Relaxed structures from a DFT study of As on Ge's site at the 30° Shockley partial in Ge (Fd-3m)

They can include metastable forms and reference structures, such as a clean host or a free molecule. Learned potentials proposed many of the starting structures, and made any amorphous part.

The defect in the dipole's cell (AsGe575, charge +1), relaxed in r2SCAN:
576
Lattice="21.4749 -19.7064 0.976 20.3655 19.7064 -0.8394 0 0 16.0607" pbc="T T T"
Ge 12.514 9.422 -0.336
Ge 28.772 10.256 -0.279
Ge 17.22 6.14 -0.165
Ge 26.497 6.96 -0.19
Ge 19.519 9.409 -0.16
Ge 26.471 9.408 -0.202
Ge 14.855 10.237 -0.216
Ge 21.828 10.246 -0.158
Ge 14.875 12.707 -0.191
Ge 21.942 2.856 -0.056
Ge 17.277 3.682 -0.095
Ge 24.242 3.685 -0.078
Ge 24.191 6.143 -0.14
Ge 19.541 6.952 -0.141
Ge 21.858 12.701 -0.126
Ge 17.213 13.521 -0.13
Ge 24.173 13.52 -0.149
Ge 24.208 15.976 -0.078
Ge 17.278 15.981 -0.045
Ge 19.62 16.803 -0.02
Ge 19.745 -0.419 0.086
Ge 15.199 0.403 0.072
Ge 22.044 0.4 0.063
Ge 12.934 -0.43 0.152
Ge 12.972 -2.901 0.286
Ge 26.889 -2.864 0.267
Ge 29.327 -6.947 0.425
Ge 10.751 -6.301 0.459
Ge 31.661 -6.089 0.526
Ge 10.742 -3.895 0.458
Ge 31.666 -3.592 0.465
Ge 8.414 -7.021 0.581
Ge 6.145 -2.893 0.7
Ge 34.037 -2.831 0.879
Ge 6.204 -0.407 0.878
Ge 3.947 0.429 0.977
Ge 41.295 -0.428 1.114
Ge 39.01 0.416 1.173
Ge 4.233 2.887 1.204
Ge 34.262 -0.384 1.349
Ge 6.602 3.688 1.283
Ge 6.647 6.155 1.369
Ge 34.564 3.768 1.495
Ge 34.586 6.207 1.539
Ge 8.996 6.941 1.58
Ge 11.345 10.271 1.64
Ge 32.259 3 1.717
Ge 13.709 6.136 1.747
Ge 29.962 7.01 1.671
Ge 29.948 9.448 1.693
Ge 9.601 -0.652 1.793
Ge 11.434 2.81 1.753
Ge 13.755 3.67 1.831
Ge 27.672 6.151 1.803
Ge 16.039 6.956 1.826
Ge 16.027 9.419 1.812
Ge 23.025 9.392 1.819
Ge 18.358 10.249 1.836
Ge 25.332 10.239 1.828
Ge 25.322 12.686 1.836
Ge 18.456 2.858 1.937
Ge 25.42 2.863 1.925
Ge 20.77 3.669 1.942
Ge 27.713 3.697 1.86
Ge 20.707 6.125 1.874
Ge 23.02 6.932 1.882
Ge 18.362 12.707 1.886
Ge 20.689 13.513 1.883
Ge 30.091 -0.393 2.018
Ge 25.552 0.407 2.017
Ge 20.757 15.978 1.985
Ge 23.078 16.808 1.955
Ge 16.286 -0.421 2.133
Ge 23.253 -0.42 2.059
Ge 11.75 0.384 2.133
Ge 18.586 0.404 2.091
Ge 18.766 -16.817 2.193
Ge 21.088 -15.986 2.172
Ge 21.139 -13.527 2.247
Ge 21.068 -3.692 2.209
Ge 16.422 -2.877 2.225
Ge 23.38 -2.874 2.213
Ge 16.527 -12.688 2.306
Ge 23.465 -12.709 2.264
Ge 16.526 -10.238 2.331
Ge 23.48 -10.247 2.296
Ge 18.837 -9.42 2.292
Ge 25.81 -9.433 2.344
Ge 18.813 -6.966 2.279
Ge 25.798 -6.969 2.323
Ge 14.175 -6.165 2.346
Ge 21.126 -6.148 2.268
Ge 14.13 -3.711 2.291
Ge 28.084 -3.68 2.319
Ge 28.126 -6.146 2.404
Ge 9.585 -3.008 2.433
Ge 30.403 -2.82 2.398
Ge 32.24 0.644 2.357
Ge 30.491 -10.279 2.51
Ge 11.9 -9.46 2.455
Ge 11.885 -7.021 2.479
Ge 32.839 -6.949 2.571
Ge 7.266 -6.213 2.61
Ge 7.279 -3.775 2.654
Ge 35.187 -6.162 2.781
Ge 7.579 0.375 2.802
Ge 35.235 -3.695 2.869
Ge 37.604 -2.894 2.946
Ge 2.831 -0.424 2.978
Ge 0.547 0.416 3.04
Ge 37.893 -0.436 3.174
Ge 35.636 0.401 3.272
Ge 7.801 2.824 3.272
Ge 35.699 2.886 3.449
Ge 10.174 6.081 3.624
Ge 33.432 7.011 3.566
Ge 10.172 3.584 3.686
Ge 31.1 3.885 3.692
Ge 31.095 6.291 3.691
Ge 12.509 6.938 3.726
Ge 12.512 9.423 3.679
Ge 28.8 10.239 3.733
Ge 26.514 6.962 3.821
Ge 26.493 9.411 3.815
Ge 14.849 10.244 3.802
Ge 14.866 12.715 3.831
Ge 14.95 2.856 3.884
Ge 28.872 2.889 3.865
Ge 17.275 3.678 3.924
Ge 24.254 3.673 3.932
Ge 17.213 6.142 3.854
Ge 24.212 6.129 3.877
Ge 19.552 6.933 3.882
Ge 19.482 9.397 3.867
As 21.846 10.235 3.868
Ge 21.86 12.741 3.897
Ge 17.204 13.524 3.899
Ge 24.203 13.511 3.87
Ge 24.222 15.977 3.934
Ge 28.905 0.418 3.998
Ge 21.951 2.856 3.96
Ge 17.263 15.985 3.982
Ge 19.601 16.809 4.002
Ge 19.794 -0.417 4.088
Ge 26.64 -0.415 4.079
Ge 15.076 0.402 4.121
Ge 22.093 0.402 4.065
Ge 22.22 -16.817 4.172
Ge 17.636 -15.981 4.226
Ge 24.56 -15.987 4.196
Ge 17.595 -3.697 4.232
Ge 24.559 -3.697 4.245
Ge 19.897 -2.872 4.205
Ge 12.768 -0.454 4.231
Ge 17.672 -13.524 4.293
Ge 24.619 -13.526 4.275
Ge 19.987 -12.703 4.265
Ge 26.959 -12.715 4.341
Ge 19.994 -10.244 4.296
Ge 15.369 -9.422 4.349
Ge 22.313 -9.427 4.3
Ge 15.347 -6.973 4.341
Ge 22.292 -6.969 4.285
Ge 17.652 -6.15 4.287
Ge 24.614 -6.155 4.314
Ge 12.974 -2.901 4.308
Ge 26.874 -2.864 4.286
Ge 13.07 -10.264 4.431
Ge 26.985 -10.245 4.366
Ge 29.332 -6.948 4.439
Ge 29.324 -9.431 4.488
Ge 10.706 -6.171 4.484
Ge 31.67 -6.093 4.538
Ge 10.686 -3.708 4.491
Ge 31.684 -3.599 4.474
Ge 8.412 -7.02 4.6
Ge 6.187 -2.927 4.708
Ge 6.399 -0.458 4.823
Ge 34.073 -2.854 4.876
Ge 4.099 0.408 4.941
Ge 32.311 0.638 4.924
Ge 41.227 -0.424 5.173
Ge 38.941 0.415 5.246
Ge 4.255 2.878 5.207
Ge 34.448 -0.421 5.255
Ge 6.617 3.679 5.277
Ge 6.657 6.15 5.373
Ge 34.587 3.777 5.477
Ge 34.594 6.213 5.548
Ge 32.292 2.989 5.599
Ge 9.002 6.94 5.59
Ge 29.957 7.016 5.738
Ge 29.947 9.452 5.738
Ge 11.345 10.273 5.656
Ge 11.403 2.793 5.783
Ge 13.698 6.123 5.766
Ge 27.667 6.154 5.829
Ge 16.032 6.948 5.847
Ge 16.025 9.412 5.815
Ge 25.331 10.236 5.824
Ge 30.266 -0.366 5.925
Ge 13.737 3.652 5.853
Ge 27.706 3.701 5.869
Ge 20.711 6.126 5.905
Ge 23.023 6.935 5.872
Ge 23.025 9.396 5.909
Ge 18.358 10.244 5.89
Ge 18.367 12.702 5.9
Ge 25.317 12.682 5.875
Ge 20.694 13.512 5.935
Ge 18.461 2.859 5.951
Ge 25.415 2.864 5.951
Ge 20.773 3.67 5.956
Ge 20.764 15.978 5.981
Ge 23.089 16.81 5.965
Ge 16.324 -0.423 6.099
Ge 23.225 -0.421 6.109
Ge 18.614 0.405 6.073
Ge 25.514 0.409 6.083
Ge 18.754 -16.817 6.218
Ge 21.079 -15.985 6.195
Ge 21.065 -3.693 6.227
Ge 16.427 -2.878 6.231
Ge 23.375 -2.875 6.232
Ge 21.134 -13.525 6.267
Ge 16.533 -12.684 6.315
Ge 23.46 -12.702 6.282
Ge 16.528 -10.235 6.347
Ge 23.481 -10.241 6.312
Ge 18.839 -9.419 6.309
Ge 18.811 -6.965 6.299
Ge 25.805 -6.96 6.337
Ge 21.124 -6.149 6.286
Ge 14.136 -3.714 6.312
Ge 28.101 -3.662 6.329
Ge 11.575 0.358 6.256
Ge 11.9 -9.463 6.443
Ge 25.812 -9.426 6.361
Ge 11.889 -7.027 6.442
Ge 14.181 -6.168 6.354
Ge 28.137 -6.133 6.415
Ge 30.435 -2.801 6.398
Ge 30.493 -10.28 6.525
Ge 32.834 -6.947 6.591
Ge 7.258 -6.218 6.633
Ge 9.552 -2.997 6.582
Ge 7.257 -3.783 6.705
Ge 35.178 -6.156 6.81
Ge 35.221 -3.686 6.904
Ge 2.9 -0.422 6.934
Ge 7.392 0.413 6.926
Ge 37.581 -2.884 6.975
Ge 0.614 0.417 7.009
Ge 37.741 -0.415 7.24
Ge 9.53 -0.645 7.257
Ge 7.764 2.847 7.305
Ge 35.439 0.45 7.357
Ge 35.656 2.916 7.473
Ge 10.166 6.085 7.643
Ge 33.435 7.012 7.58
Ge 10.154 3.591 7.708
Ge 31.158 3.699 7.69
Ge 31.142 6.162 7.697
Ge 12.505 6.939 7.742
Ge 12.515 9.422 7.691
Ge 28.771 10.256 7.746
Ge 26.497 6.959 7.839
Ge 26.47 9.408 7.835
Ge 14.856 10.237 7.815
Ge 14.876 12.707 7.84
Ge 29.073 0.445 7.95
Ge 14.963 2.851 7.896
Ge 28.87 2.892 7.874
Ge 17.277 3.682 7.937
Ge 24.242 3.685 7.946
Ge 17.22 6.14 7.87
Ge 24.191 6.143 7.896
Ge 19.542 6.952 7.902
Ge 19.52 9.409 7.893
Ge 21.829 10.246 7.897
Ge 21.859 12.701 7.927
Ge 17.214 13.521 7.913
Ge 24.173 13.52 7.894
Ge 21.942 2.856 7.979
Ge 17.278 15.982 7.986
Ge 24.208 15.976 7.957
Ge 19.62 16.806 8.01
Ge 19.745 -0.419 8.117
Ge 26.765 -0.411 8.061
Ge 15.2 0.403 8.103
Ge 22.044 0.4 8.094
Ge 22.236 -16.816 8.18
Ge 17.615 -15.984 8.247
Ge 24.574 -15.989 8.2
Ge 17.586 -3.694 8.25
Ge 19.889 -2.874 8.222
Ge 12.935 -0.43 8.183
Ge 17.662 -13.524 8.311
Ge 24.626 -13.527 8.282
Ge 19.981 -12.704 8.283
Ge 19.994 -10.245 8.312
Ge 22.315 -9.425 8.316
Ge 22.298 -6.966 8.3
Ge 17.641 -6.15 8.305
Ge 24.621 -6.15 8.328
Ge 24.567 -3.689 8.258
Ge 12.972 -2.901 8.316
Ge 26.889 -2.864 8.298
Ge 26.967 -12.722 8.351
Ge 26.987 -10.25 8.379
Ge 13.052 -10.247 8.448
Ge 15.362 -9.429 8.366
Ge 15.335 -6.978 8.359
Ge 29.324 -9.432 8.502
Ge 29.327 -6.947 8.456
Ge 10.751 -6.301 8.489
Ge 10.742 -3.895 8.489
Ge 31.666 -3.592 8.495
Ge 8.414 -7.021 8.616
Ge 31.661 -6.089 8.557
Ge 6.145 -2.892 8.733
Ge 34.037 -2.831 8.91
Ge 6.204 -0.407 8.909
Ge 3.948 0.429 9.008
Ge 41.295 -0.426 9.14
Ge 39.01 0.416 9.203
Ge 4.233 2.888 9.234
Ge 6.603 3.688 9.312
Ge 34.262 -0.383 9.379
Ge 6.648 6.156 9.399
Ge 34.563 3.769 9.526
Ge 34.585 6.207 9.569
Ge 8.997 6.941 9.61
Ge 32.259 3 9.748
Ge 29.959 7.011 9.701
Ge 29.941 9.449 9.723
Ge 11.348 10.271 9.67
Ge 9.6 -0.652 9.823
Ge 11.433 2.81 9.783
Ge 13.709 6.135 9.777
Ge 27.669 6.154 9.836
Ge 16.026 9.421 9.839
Ge 13.753 3.669 9.862
Ge 27.711 3.7 9.889
Ge 20.712 6.131 9.917
Ge 16.038 6.957 9.86
Ge 23.024 6.952 9.904
Ge 23.009 9.405 9.89
Ge 18.352 10.239 9.892
Ge 25.316 10.23 9.851
Ge 18.372 12.7 9.919
Ge 25.319 12.679 9.878
Ge 20.697 13.522 9.94
Ge 30.091 -0.392 10.049
Ge 25.551 0.411 10.047
Ge 18.456 2.859 9.969
Ge 25.417 2.868 9.955
Ge 20.769 3.675 9.974
Ge 20.754 15.98 10.011
Ge 23.076 16.81 9.989
Ge 23.252 -0.419 10.09
Ge 18.586 0.405 10.122
Ge 18.766 -16.816 10.224
Ge 21.088 -15.986 10.203
Ge 21.068 -3.691 10.239
Ge 23.38 -2.873 10.244
Ge 16.286 -0.422 10.164
Ge 11.75 0.383 10.163
Ge 21.139 -13.527 10.278
Ge 16.527 -12.687 10.336
Ge 23.465 -12.708 10.294
Ge 23.481 -10.247 10.326
Ge 18.837 -9.42 10.322
Ge 18.813 -6.966 10.309
Ge 21.126 -6.148 10.298
Ge 14.129 -3.712 10.322
Ge 16.422 -2.877 10.255
Ge 16.525 -10.238 10.362
Ge 25.81 -9.432 10.374
Ge 25.798 -6.968 10.353
Ge 14.174 -6.166 10.376
Ge 28.126 -6.145 10.435
Ge 28.084 -3.679 10.35
Ge 30.404 -2.819 10.429
Ge 32.24 0.644 10.388
Ge 30.493 -10.279 10.54
Ge 11.895 -9.46 10.485
Ge 11.883 -7.021 10.51
Ge 9.584 -3.009 10.463
Ge 32.841 -6.949 10.601
Ge 7.259 -6.214 10.642
Ge 7.279 -3.776 10.686
Ge 35.189 -6.162 10.813
Ge 7.58 0.376 10.832
Ge 35.236 -3.695 10.899
Ge 37.605 -2.893 10.978
Ge 2.831 -0.424 11.009
Ge 0.547 0.416 11.07
Ge 37.894 -0.436 11.204
Ge 35.637 0.401 11.303
Ge 7.801 2.825 11.302
Ge 35.699 2.886 11.479
Ge 33.43 7.012 11.596
Ge 10.172 3.584 11.716
Ge 31.099 3.886 11.722
Ge 10.175 6.081 11.654
Ge 31.093 6.292 11.721
Ge 12.513 9.423 11.709
Ge 12.509 6.938 11.756
Ge 26.481 9.416 11.846
Ge 14.848 10.242 11.832
Ge 28.79 10.238 11.763
Ge 14.947 2.852 11.914
Ge 28.87 2.891 11.895
Ge 17.215 6.135 11.884
Ge 24.202 6.137 11.907
Ge 19.537 6.953 11.912
Ge 26.507 6.966 11.852
Ge 19.524 9.412 11.896
Ge 21.841 10.237 11.899
Ge 14.87 12.714 11.861
Ge 21.862 12.696 11.928
Ge 17.209 13.521 11.929
Ge 24.18 13.518 11.9
Ge 28.904 0.42 12.029
Ge 21.95 2.858 11.99
Ge 17.27 3.675 11.954
Ge 24.252 3.681 11.962
Ge 17.265 15.982 12.012
Ge 24.228 15.976 11.964
Ge 19.603 16.811 12.032
Ge 19.794 -0.416 12.118
Ge 26.639 -0.411 12.109
Ge 22.092 0.404 12.095
Ge 22.22 -16.817 12.202
Ge 24.56 -15.987 12.226
Ge 19.897 -2.872 12.235
Ge 15.074 0.4 12.152
Ge 17.635 -15.98 12.256
Ge 17.672 -13.523 12.323
Ge 24.62 -13.526 12.305
Ge 19.987 -12.703 12.295
Ge 19.994 -10.244 12.326
Ge 22.314 -9.427 12.33
Ge 22.292 -6.969 12.316
Ge 17.651 -6.151 12.318
Ge 24.614 -6.155 12.344
Ge 17.594 -3.697 12.263
Ge 24.559 -3.697 12.276
Ge 12.973 -2.903 12.339
Ge 26.873 -2.861 12.316
Ge 12.766 -0.456 12.262
Ge 26.96 -12.715 12.372
Ge 26.986 -10.245 12.396
Ge 15.366 -9.422 12.379
Ge 15.346 -6.973 12.371
Ge 13.066 -10.264 12.461
Ge 29.327 -9.431 12.518
Ge 29.333 -6.948 12.469
Ge 10.703 -6.172 12.514
Ge 10.684 -3.709 12.521
Ge 31.685 -3.6 12.504
Ge 8.41 -7.022 12.631
Ge 31.671 -6.093 12.568
Ge 6.187 -2.923 12.738
Ge 34.074 -2.854 12.906
Ge 6.401 -0.456 12.854
Ge 4.1 0.409 12.971
Ge 32.311 0.638 12.954
Ge 41.227 -0.424 13.203
Ge 4.255 2.878 13.237
Ge 34.449 -0.422 13.285
Ge 38.941 0.415 13.277
Ge 6.617 3.68 13.308
Ge 6.657 6.15 13.403
Ge 34.586 3.777 13.507
Ge 32.292 2.99 13.629
Ge 34.593 6.213 13.578
Ge 9.002 6.939 13.62
Ge 11.346 10.272 13.687
Ge 11.402 2.792 13.813
Ge 13.698 6.123 13.796
Ge 29.954 7.017 13.769
Ge 16.023 9.414 13.849
Ge 29.942 9.453 13.769
Ge 13.736 3.651 13.882
Ge 27.705 3.703 13.9
Ge 20.715 6.132 13.922
Ge 27.663 6.156 13.856
Ge 16.03 6.949 13.873
Ge 23.025 6.951 13.911
Ge 23.007 9.404 13.901
Ge 18.352 10.234 13.894
Ge 25.314 10.227 13.863
Ge 18.377 12.694 13.927
Ge 25.313 12.675 13.893
Ge 20.702 13.52 13.938
Ge 30.266 -0.366 13.955
Ge 18.461 2.859 13.98
Ge 25.413 2.869 13.981
Ge 20.772 3.676 13.984
Ge 20.762 15.978 14.015
Ge 23.087 16.811 13.992
Ge 16.324 -0.423 14.129
Ge 23.224 -0.42 14.139
Ge 18.614 0.406 14.103
Ge 25.513 0.412 14.114
Ge 18.754 -16.817 14.248
Ge 21.079 -15.986 14.226
Ge 21.134 -13.526 14.297
Ge 16.533 -12.684 14.345
Ge 23.46 -12.703 14.313
Ge 23.481 -10.241 14.342
Ge 18.838 -9.419 14.339
Ge 18.811 -6.965 14.329
Ge 21.124 -6.149 14.317
Ge 14.135 -3.715 14.342
Ge 21.065 -3.693 14.257
Ge 16.427 -2.879 14.261
Ge 23.375 -2.874 14.262
Ge 11.575 0.357 14.286
Ge 16.526 -10.235 14.376
Ge 25.813 -9.426 14.391
Ge 25.805 -6.96 14.367
Ge 14.18 -6.168 14.384
Ge 28.137 -6.133 14.445
Ge 28.101 -3.661 14.359
Ge 30.435 -2.801 14.428
Ge 11.896 -9.464 14.474
Ge 11.888 -7.027 14.472
Ge 30.494 -10.28 14.556
Ge 32.835 -6.948 14.622
Ge 9.551 -2.998 14.612
Ge 7.252 -6.221 14.662
Ge 7.256 -3.785 14.733
Ge 35.179 -6.157 14.838
Ge 35.222 -3.687 14.935
Ge 37.583 -2.884 15.004
Ge 2.9 -0.422 14.965
Ge 0.614 0.415 15.04
Ge 7.393 0.414 14.957
Ge 9.53 -0.646 15.287
Ge 37.742 -0.416 15.27
Ge 7.764 2.847 15.336
Ge 35.44 0.449 15.387
Ge 35.656 2.916 15.503
Ge 33.435 7.012 15.61
Ge 10.154 3.591 15.738
Ge 31.158 3.699 15.72
Ge 10.165 6.085 15.674
Ge 31.142 6.162 15.726
Ge 12.504 6.939 15.772
Ge 14.962 2.851 15.926
Ge 28.87 2.892 15.903
Ge 29.073 0.444 15.98
Ge 26.765 -0.412 16.09
Ge 22.235 -16.818 16.211
Ge 24.573 -15.99 16.23
Ge 17.615 -15.984 16.277
Ge 17.662 -13.525 16.341
Ge 24.626 -13.528 16.313
Ge 19.981 -12.704 16.313
Ge 19.994 -10.245 16.342
Ge 22.314 -9.426 16.346
Ge 22.298 -6.966 16.33
Ge 17.641 -6.15 16.335
Ge 17.586 -3.694 16.28
Ge 24.567 -3.69 16.288
Ge 19.889 -2.874 16.252
Ge 26.966 -12.723 16.381
Ge 26.987 -10.251 16.409
Ge 15.362 -9.429 16.396
Ge 15.335 -6.978 16.389
Ge 24.621 -6.15 16.358
Ge 13.052 -10.247 16.477
Ge 29.324 -9.432 16.532
